Relaxed surfaces of TeCa2Sr10Al10Ga4O32 (I-4)

Miller indices refer to the conventional cell with roughly a = 12.3 Å, c = 12.5 Å. A slab's termination, or an adsorbate's site, needn't be the most stable one. Unless it was free, the lattice is the bulk crystal's, which may come from another functional.

A (100) slab (20 Al, 4 Ca, 8 Ga, 64 O, 20 Sr and 2 Te atoms), relaxed in r2SCAN with the first 47 atoms held:
118
Lattice="12.3203 0 0 0 12.4665 0 0 0 27.638" pbc="T T F"
O 3.691 3.423 11.698
O 2.467 5.99 11.669
O 7.481 1.076 11.783
Ga 9.396 7.649 11.967
Al 9.075 1.829 12.088
Al 6.16 0 12.208
Sr 0 0.204 12.208
Ca 6.16 3.239 12.208
Sr 0 6.029 12.208
Te 6.16 6.233 12.208
Ca 6.16 9.228 12.208
Al 0 9.35 12.208
Al 3.245 1.829 12.327
Ga 2.924 7.649 12.448
O 4.84 1.076 12.632
O 8.63 3.423 12.718
O 9.853 5.99 12.746
O 1.187 8.242 12.883
O 8.438 8.856 12.897
O 10.091 0.873 13.1
O 11.645 10.458 13.395
Sr 9.166 11.069 13.511
O 6.584 11.391 13.528
Al 9.274 4.677 13.778
O 2.597 2.166 13.944
Sr 3.293 4.726 13.86
O 3.397 7.205 14.188
O 0.893 5.36 14.437
O 5.471 3.61 14.485
O 0.538 0.243 14.675
O 5.65 9.043 14.677
O 10.584 4.068 14.805
O 8.141 5.262 14.971
Sr 7.813 7.74 15.075
Al 6.279 10.637 15.123
Ga 12.08 11.051 15.132
Sr 4.856 1.398 15.214
Al 1.57 1.557 15.254
Al 4.59 7.79 15.321
Ga 6.401 4.817 15.444
Sr 1.304 7.631 15.362
Sr 10.668 1.507 15.501
Al 12.201 4.404 15.453
O 10.34 11.495 15.604
O 7.897 10.301 15.771
O 0.51 2.81 15.898
O 5.622 6.477 15.9
Sr 9.186 10.899 7.575
O 8.812 8.514 7.948
O 9.53 0.838 8.066
O 11.251 10.142 8.526
O 7.141 11.586 8.524
O 11.765 2.787 8.559
O 1.741 11.696 8.645
O 6.635 6.525 8.671
O 4.511 10.098 8.78
Sr 1.613 1.467 9.041
Sr 10.848 7.911 8.976
Sr 7.511 1.321 9.117
Al 7.746 7.845 9.115
Al 10.657 1.51 9.152
Al 0 4.17 9.343
Sr 4.522 7.869 9.272
Ga 0.155 11.161 9.294
O 4.133 5.246 9.396
Al 6.057 10.579 9.372
Ga 5.935 5.171 9.647
O 11.806 0.401 9.881
O 1.605 3.98 9.854
O 11.406 5.465 9.899
O 6.799 3.618 9.962
O 6.715 9.005 9.962
O 8.89 7.139 10.293
O 9.724 2.249 10.503
Sr 9.032 4.713 10.465
Sr 3.125 10.998 10.477
Al 3.03 4.677 10.606
O 0.648 10.468 11.042
O 5.695 11.345 10.985
O 2.219 0.876 11.348
O 11.133 8.223 11.591
O 3.9 8.83 11.552
O 0.693 9.966 16.219
O 5.322 11.589 16.211
O 2.68 0.882 16.444
Sr 3.011 10.86 16.43
O 3.573 8.435 16.638
Al 9.182 10.916 16.789
O 11.837 5.21 17.009
Sr 9.32 4.769 17.052
O 6.893 4.135 17.165
O 8.328 7.072 17.63
O 5.045 1.903 17.676
O 10.173 2.487 17.792
O 9.901 9.638 17.771
O 8.56 12.255 17.773
O 1.246 7.442 17.879
Ga 3.275 1.499 18.104
Al 9.625 8.001 18.144
Al 2.873 8.069 18.242
Ca 12.3 9.41 18.277
Ga 8.854 1.473 18.356
Ca 0.214 3.139 18.399
Al 6.1 3.141 18.408
Al 0.073 6.207 18.382
Sr 5.966 6.309 18.378
Sr 6.072 12.29 18.373
O 11.06 7.345 18.748
O 2.398 9.73 18.819
O 2.318 2.759 18.866
O 3.605 12.256 18.926
O 7.314 1.973 19.079
O 3.835 7.015 19.174
O 5.32 4.274 19.431
O 0.625 5.04 19.5
Al 2.278 11.315 19.47
Sr 3.02 4.813 19.91
Te 0.011 12.151 19.975

A (110) slab (20 Al, 4 Ca, 8 Ga, 64 O, 20 Sr and 2 Te atoms), relaxed in r2SCAN with the first 68 atoms held:
118
Lattice="10.7121 0 0 -3.4579 10.1386 0 0 0 33.5317" pbc="T T F"
O 7.418 1.162 12.001
O 1.998 4.912 12.081
Sr 8.99 3.085 12.306
Al -1.67 6.945 12.539
O 3.233 0.913 12.571
Sr 5.292 2.159 12.651
O -0.681 5.489 12.739
O 4.768 5.575 12.681
O 7.333 6.627 12.833
Al 0.818 4.83 13.424
O 4.814 8.659 13.545
Ga 7.889 0.279 13.566
O 0.508 3.091 13.554
O 6.908 3.795 13.596
Al 6.299 5.406 13.593
O -1.166 8.2 13.678
Ga -0.911 10.057 13.906
O 9.04 1.496 14.439
O 6.295 0.69 14.487
Sr 3.461 6.906 14.495
Sr 7.076 8.413 14.643
O 1.016 0.468 14.802
Al 0.018 1.901 14.759
O 1.372 5.61 14.858
O 5.937 6.079 15.195
O 0.183 10.004 15.441
Al 5.356 0 15.803
Sr 7.288 2.701 15.803
Sr -0.034 7.438 15.803
O 2.324 8.471 16.166
O 0.21 2.513 16.412
O -2.219 8.179 16.749
Al 5.42 5.7 16.847
O 3.742 6.182 16.804
Sr 2.052 4.343 16.963
Sr 1.792 0.436 17.112
O 5.706 1.112 17.12
O 5.583 3.969 17.167
Ga 2.728 7.453 17.701
O 1.052 6.612 17.929
Ga 4.803 2.487 18.041
Al -0.544 2.638 18.014
O 8.446 2.694 18.011
O 3.014 2.282 18.061
O 6.389 6.548 18.052
Al 7.935 7.403 18.182
O 0.279 4.01 18.774
O 0.111 1.244 18.925
O -1.67 6.197 18.868
Sr 7.42 0.637 18.955
O 3.447 8.423 19.036
Al 0.028 5.731 19.068
Sr 7.103 4.435 19.3
O 7.632 8.546 19.525
O 5.79 2.327 19.606
Al 0 0 20.159
Ca 1.885 2.634 20.159
Te 3.627 5.069 20.159
Ca 5.37 7.505 20.159
O 0.333 6.231 20.713
O 5.625 9.982 20.793
Sr 1.905 8.154 21.018
Al 5.415 1.876 21.251
O 6.86 5.982 21.282
O 1.141 0.506 21.393
Sr -1.793 7.229 21.363
O 6.404 0.419 21.45
O 3.706 1.558 21.545
O 3.878 7.597 7.775
O 0.07 1.172 7.956
Sr 5.198 5.626 8.138
Sr 5.392 9.329 8.072
O 4.829 3.41 8.201
O -1.549 9.086 8.549
Al 1.567 0.623 8.571
O 8.163 1.402 9.187
O 6.58 7.392 9.247
Al 3.093 7.657 9.324
O 2.763 1.534 9.366
Ga 9.881 1.894 9.392
Al 4.337 2.434 9.471
O 1.418 7.648 9.647
Ga -2.583 8.125 9.726
O 3.897 9.058 10.137
O 5.394 1.157 10.172
O 3.835 6.256 10.214
Al 7.068 0.649 10.347
O -0.225 3.314 10.292
Sr 0.369 5.685 10.272
Sr 0.251 9.47 10.507
O -1.372 7.33 10.839
O 3.938 3.398 10.952
Te 0.026 0.015 11.308
Ca 5.375 7.626 11.444
Al 3.646 5.041 11.452
Ca 1.87 2.489 11.55
Al 4.469 9.905 22.149
O 1.236 3.542 22.198
O 4.155 8.102 22.167
Al 2.676 0.333 22.346
Ga 0.725 5.267 22.274
O -0.164 8.849 22.263
O 5.925 3.101 22.429
Ga 6.32 4.973 22.747
Al 3.696 6.512 22.723
O -0.808 5.778 23.097
O 1.994 6.487 23.054
Sr 3.38 3.227 23.371
O 8.515 0.61 23.503
O 4.68 5.407 23.531
Sr 0.045 1.689 23.566
O 2.398 1.06 23.898
O 7.444 4.848 24.142
Sr 7.455 2.454 24.478
Sr 0.141 7.686 24.503
Al -1.547 5.044 24.585
O -1.137 3.339 24.731
O -1.066 6.274 25.687

A (211) slab (30 Al, 6 Ca, 12 Ga, 96 O, 30 Sr and 3 Te atoms), relaxed in r2SCAN with the first 72 atoms held:
177
Lattice="10.7121 0 0 0.1691 17.5264 0 0 0 30.2894" pbc="T T F"
O 2.155 0.83 12.102
O 7.418 9.944 12.121
Te 10.712 8.661 12.219
Sr 5.292 11.133 12.19
O 6.908 13.021 12.196
Sr 10.678 17.28 12.301
O 1.372 15.223 12.39
O 5.937 15.798 12.449
O 0.508 12.39 12.51
O 3.233 10.011 12.74
O 8.324 0.866 12.753
O 7.196 4.728 13.05
O 2.163 6.006 13.101
Sr 3.793 4.216 13.377
Ca 8.97 6.547 13.429
O 3.742 16.687 13.794
Ga 2.559 0.71 13.94
Ga 7.889 9.956 13.918
O 9.04 11.446 14.071
Al 10.73 11.956 14.147
Al 5.42 16.291 14.071
Al 7.766 0.905 14.383
Ga 2.547 9.812 14.392
O 6.295 10.77 14.513
O 0.883 0.094 14.556
O 3.278 2.215 14.616
O 6.22 0.099 14.695
Al 7.085 4.262 14.738
Sr 7.288 13.169 14.656
Al 1.788 6.432 14.753
O 8.272 8.419 14.774
Sr 2.052 15.171 14.846
O 1.016 10.734 14.897
O 7.462 2.565 14.98
O 2.292 8.087 15.118
O 0.079 6.303 15.166
O 5.583 14.948 15.209
O 0.21 13.309 15.277
O 5.456 4.441 15.366
O 8.873 0.2 15.577
O 8.226 5.314 15.557
O 2.777 5.268 15.65
Sr 10.534 8.752 15.849
O 3.64 10.529 15.751
Ca 5.2 1.976 16.048
Al 5.356 10.826 15.998
Al 10.74 17.421 15.982
Al 9.757 5.621 16.433
Sr 1.736 2.967 16.47
Sr 6.919 7.371 16.47
Al 4.276 5.037 16.573
O 5.706 12.445 16.588
Al 10.169 14.213 16.605
O 8.446 14.261 16.575
O 0.279 15.782 16.582
Ga 4.803 14.096 16.703
O 3.014 13.929 16.823
Sr 7.103 16.413 16.828
Sr 1.792 11.855 16.917
O 5.782 9.559 17.141
O 0.164 1.147 17.161
Sr 8.75 2.335 17.229
O 10.366 4.224 17.236
Sr 3.424 8.482 17.341
Te 3.627 17.39 17.258
O 4.83 6.426 17.429
O 3.966 3.593 17.55
O 9.395 7.001 17.488
O 6.69 1.213 17.779
O 1.239 9.595 17.793
O 10.823 13.457 18.089
O 5.79 14.735 18.141
O 9.4 14.575 8.049
O 3.713 13.921 8.137
O 8.671 2.566 8.261
O 3.488 8.247 8.259
Sr 0.4 13.136 8.328
Ca 5.433 15.123 8.526
O 0.298 8.024 8.728
O 5.526 2.802 8.797
Ga 4.463 1.398 9.177
Al 7.254 3.097 9.215
Al 1.998 7.835 9.158
Al 4.017 9.488 9.441
Ga 9.255 1.328 9.498
O 2.85 2.072 9.534
O 5 17.228 9.515
Sr 3.715 4.552 9.586
O 8.328 8.798 9.608
O 10.531 11.101 9.582
Al 3.609 13.036 9.603
Al 9.031 15.235 9.567
Sr 9.222 6.431 9.745
Ga 10.104 9.34 9.655
O 3.909 11.283 9.734
O 9.306 17.022 9.897
O 7.357 4.656 10.086
O 2.059 6.271 10.101
O 7.282 15.072 10.078
O 2.521 9.047 10.335
O 1.99 13.246 10.356
O 7.662 1.955 10.467
O 5.406 9.022 10.484
O 10.698 1.8 10.632
O 4.747 14.021 10.616
O 9.994 14.225 10.716
Al 1.722 2.105 10.918
Al 7.117 8.695 10.886
Ca 1.776 10.943 11.122
Sr 7.1 17.391 11.07
Sr 8.941 11.878 11.394
Al 6.29 14.39 11.395
Sr 3.424 16.106 11.399
O 2.074 3.743 11.474
O 4.86 5.424 11.49
Al 6.591 5.46 11.501
O 7.355 7.048 11.537
Al 0.794 13.854 11.535
Ga 1.22 5.43 11.588
O 10.135 5.255 11.731
Sr 3.594 7.685 11.937
Sr 8.926 3.147 12.06
Sr 7.372 12.943 18.43
Ca 1.856 15.22 18.495
O 7.247 7.968 18.923
Ga 0.589 1.084 18.963
Ga 6.125 9.474 18.966
O 1.842 2.541 19.139
Al 8.941 7.519 19.097
Al 3.52 3.088 19.193
Al 0.685 9.649 19.447
Ga 6.048 0.967 19.452
O 9.739 1.908 19.549
O 4.478 8.847 19.563
Sr 10.737 4.178 19.771
Sr 5.491 6.464 19.792
O 9.821 8.893 19.792
O 6.795 10.921 19.759
Al 10.742 13.005 19.784
Al 5.436 15.119 19.812
O 1.13 17.054 19.763
O 4.555 1.95 20.037
O 3.709 14.992 20.048
O 6.873 4.652 20.123
O 0.44 11.298 20.07
O 9.391 6.199 20.156
O 9.064 13.026 20.217
O 5.888 16.796 20.203
O 3.72 4.47 20.349
O 1.72 8.904 20.674
O 1.18 13.988 20.659
O 6.484 14.03 20.726
Sr 3.35 17.428 20.657
O 7.129 1.55 20.868
Ca 8.696 10.794 20.894
Al 3.475 8.767 21.04
Al 8.878 1.897 21.112
Ga 8.214 5.194 21.248
Al 2.811 5.638 21.209
O 1.193 5.456 21.501
O 3.684 7.055 21.463
Al 2.765 14.462 21.471
Sr 5.79 3.364 21.601
O 9.056 3.589 21.592
Al 8.046 13.633 21.577
Sr 10.667 7.383 21.809
Sr 5.45 11.823 21.858
Sr 10.844 16.191 21.892
O 3.803 10.059 22.109
Sr 1.916 11.372 22.145
O 9.277 0.579 22.151
O 3.412 13.045 22.195
Sr 7.424 16.908 22.214
O 8.734 15.048 22.258
O 2.481 15.951 22.309
O 7.787 12.109 22.388
Te 7.522 6.878 23.035

A (130) slab (30 Al, 6 Ca, 12 Ga, 96 O, 30 Sr and 3 Te atoms), relaxed in r2SCAN with the first 70 atoms held:
177
Lattice="12.4665 0 0 -6.2332 19.4801 0 0 0 28.3803" pbc="T T F"
Ga 4.817 10.437 11.89
Al 8.062 1.168 12.023
O 5.157 4.716 12.106
O -2.166 8.914 12.053
O 7.205 13.684 12.131
O 2.166 14.519 12.109
Ga 1.416 0.902 12.239
Al -1.829 10.653 12.156
O -3.423 11.391 12.379
Sr 4.726 13.885 12.409
O 3.61 11.622 12.505
Sr 7.74 9.214 12.686
O -4.225 16.192 12.671
O 5.262 8.935 12.888
Al -3.117 17.532 12.936
Sr 0.204 17.532 12.936
Sr 6.029 17.532 12.936
O -0.972 6.649 12.983
Sr 1.507 6.37 13.185
O -4.225 18.872 13.2
O 9.843 3.962 13.366
Sr 10.959 1.699 13.462
O 2.81 4.193 13.492
Ga 7.649 14.682 13.632
O 0.972 1.901 13.741
Al 4.404 4.931 13.715
O 8.399 1.065 13.762
O 4.068 6.67 13.819
O -1.076 10.868 13.765
Al 1.829 14.416 13.849
Ga -1.416 5.148 13.982
O 1.076 12.807 14.064
O 5.99 15.362 14.227
Sr 7.631 3.61 14.252
O -2.009 17.267 14.275
Al 1.557 3.391 14.438
Al 4.677 8.238 14.379
O 0.873 15.699 14.487
Sr -1.398 8.424 14.598
O 3.423 14.192 14.587
O 0.243 4.553 14.661
O -3.61 14.067 14.817
O 5.36 19.084 14.769
Ca -3.239 11.688 14.884
Al 0 11.688 14.884
Ca 3.239 11.688 14.884
Te 6.233 11.688 14.884
O 5.36 4.292 14.999
O 8.856 9.309 14.95
O 0.243 18.823 15.106
O 3.423 9.184 15.181
Sr -1.398 14.952 15.17
Al 7.79 0.505 15.329
O 0.873 7.677 15.28
Al 4.677 15.138 15.389
Sr 1.398 0.286 15.515
O 10.458 6.109 15.492
O 5.99 8.015 15.541
O 1.076 10.569 15.704
Ga -1.416 18.229 15.786
Al 1.829 8.96 15.919
O 4.068 16.706 15.949
O 7.205 1.995 16.027
O 2.166 2.831 16.005
O -1.076 12.508 16.002
Ga 7.649 8.694 16.135
Al 4.404 18.445 16.052
Sr 4.726 2.197 16.305
O 2.81 19.183 16.276
O -2.623 19.414 16.401
O -0.325 11.891 7.775
O 4.464 10.105 7.854
Ga 1.161 12.428 8.521
O 1.984 8.475 8.771
Sr -0.174 9.759 9.001
Al 3.234 9.777 8.972
Sr 6.361 10.006 9.029
O -0.857 18.2 8.96
O 2.044 11.087 9.338
Sr -1.831 13.149 9.369
Sr 1.421 18.263 9.375
Te -0.444 2.986 9.509
O 1.087 13.776 9.677
O -2.362 15.405 9.688
O 2.853 16.158 9.728
O 4.227 18.644 9.74
O 8.341 12.702 9.819
Ga 1.496 7.202 9.91
O 5.017 2.961 10.047
Ga -1.362 16.851 10.062
Al 4.316 16.967 10.054
O 7.317 4.984 10.267
Sr 4.699 0.574 10.397
Al 11.055 0.707 10.447
Al 8.013 6.516 10.35
O -0.192 7.646 10.385
O 7.11 7.941 10.421
Sr -4.609 15.245 10.365
O 4.143 9.414 10.463
Al 1.626 15.2 10.562
O 9.65 6.377 10.779
O -0.843 11.237 10.837
O 0.356 16.346 10.769
O 2.506 6.137 10.866
O 5.503 16.121 10.905
Ca 3.098 3.666 10.979
Al 6.182 3.789 10.979
Ca 9.431 3.827 11.05
O 2.697 1.558 11.226
O 9.656 1.392 11.298
Sr 4.796 7.115 11.263
O 6.474 11.02 11.26
Al 7.806 12.206 11.389
O 0.842 19.4 11.367
Al -1.549 7.36 11.486
O -2.013 17.772 11.591
O 12.194 0.251 11.714
Sr 1.396 12.055 11.664
O 7.394 2.811 11.821
O 8.22 4.548 16.501
Sr 1.636 16.997 16.654
Sr 6.117 5.823 16.821
Sr 0.149 5.79 16.903
Al 9.367 5.835 16.859
O 5.155 14.379 16.906
O -0.928 16.809 16.921
O 8.282 7.207 17.083
Ga 5.188 12.544 17.206
Sr 7.721 14.152 17.215
O 3.619 11.665 17.253
O -3.427 12.013 17.297
Ga 7.664 3.048 17.532
Sr 4.688 9.33 17.493
O 5.451 18.513 17.497
O 2.201 8.788 17.642
O 7.138 9.714 17.568
Al -1.813 12.657 17.625
Al 1.795 2.727 17.729
O -2.135 14.463 17.74
O 1.154 1.1 17.897
O 5.95 3.668 18.009
O 10.439 5.533 18.196
Al -1.848 16.082 18.157
Sr 1.369 11.254 18.292
O 3.41 2.548 18.434
O 0.801 3.954 18.387
Al 7.867 11.142 18.351
O 6.523 12.312 18.414
O 8.903 2.333 18.532
Sr 4.721 16.336 18.499
Al 12.43 0.074 18.727
O 2.664 17.354 18.668
Ca 3.203 0.199 18.821
O 5.498 7.254 18.808
O -0.823 11.977 18.816
Ca 9.145 0.11 18.911
O 7.111 15.715 18.917
O 0.368 6.939 19.006
O -2.768 17.095 19.144
Al 1.534 8.229 19.229
Al 4.807 3.247 19.305
Sr 10.922 3.225 19.4
Sr 7.957 8.177 19.429
Al -4.473 17.027 19.4
O 11.179 0.824 19.603
O -5.032 18.596 19.62
Al 4.28 6.466 19.679
O 8.611 10.459 19.737
Ga -1.338 6.445 19.754
O 0.889 9.662 19.921
O 4.195 4.785 19.976
O 2.832 7.276 20.029
O -2.31 7.887 20.132
Sr -1.509 10.138 20.285
Te 5.749 1.062 20.359
Sr 1.447 5.121 20.385
O -0.834 5.07 20.819
